Relaxed surfaces of SiTe2 (Ibam)

Miller indices refer to the conventional cell with roughly a = 10.2 Å, b = 6.5 Å, c = 6.3 Å. A slab's termination, or an adsorbate's site, needn't be the most stable one. Unless it was free, the lattice is the bulk crystal's, which may come from another functional.

A (100) slab (8 Si and 16 Te atoms), relaxed in r2SCAN+rVV10:
24
Lattice="6.4383 0 0 0 6.7898 0 0 0 31.0078" pbc="T T F"
Te 0 1.397 7.029
Te 3.219 5.393 7.029
Si 1.61 0 8.355
Si 4.829 0 8.355
Te 3.219 1.479 9.624
Te 0 5.311 9.624
Te 0 1.911 11.86
Te 3.219 4.879 11.86
Si 1.61 3.395 13.118
Si 4.829 3.395 13.118
Te 3.219 1.915 14.379
Te 0 4.875 14.379
Te 0 1.48 16.629
Te 3.219 5.31 16.629
Si 1.61 0 17.89
Si 4.829 0 17.89
Te 3.219 1.484 19.148
Te 0 5.306 19.148
Te 0 1.916 21.384
Te 3.219 4.874 21.384
Si 1.61 3.395 22.653
Si 4.829 3.395 22.653
Te 3.219 1.998 23.979
Te 0 4.792 23.979

A (310) slab (10 Si and 20 Te atoms), relaxed in r2SCAN+rVV10:
30
Lattice="6.4383 0 0 3.2191 11.2354 0 0 0 29.2612" pbc="T T F"
Te 3.219 5.762 7.078
Te 6.438 8.183 8.414
Si 4.829 6.324 8.917
Si 8.047 6.324 8.917
Te 6.438 4.417 9.33
Te 6.438 0.252 9.961
Te 3.219 6.993 10.744
Te 3.219 2.894 11.069
Si 1.608 1.063 11.713
Si 4.83 1.063 11.713
Te 6.438 10.451 12.315
Te 6.438 6.441 12.855
Te 6.438 1.913 13.466
Te 3.219 9.123 14.172
Si 4.826 7.229 14.631
Si 8.051 7.229 14.631
Te 3.219 5.336 15.089
Te 3.219 1.31 15.795
Te 6.438 8.018 16.406
Te 6.438 4.008 16.946
Si 1.611 2.161 17.548
Si 4.827 2.161 17.548
Te 6.438 0.33 18.193
Te 3.219 7.466 18.517
Te 3.219 2.972 19.301
Te 6.438 10.042 19.932
Si 4.829 8.135 20.344
Si 8.047 8.135 20.344
Te 6.438 6.276 20.847
Te 3.219 8.696 22.183
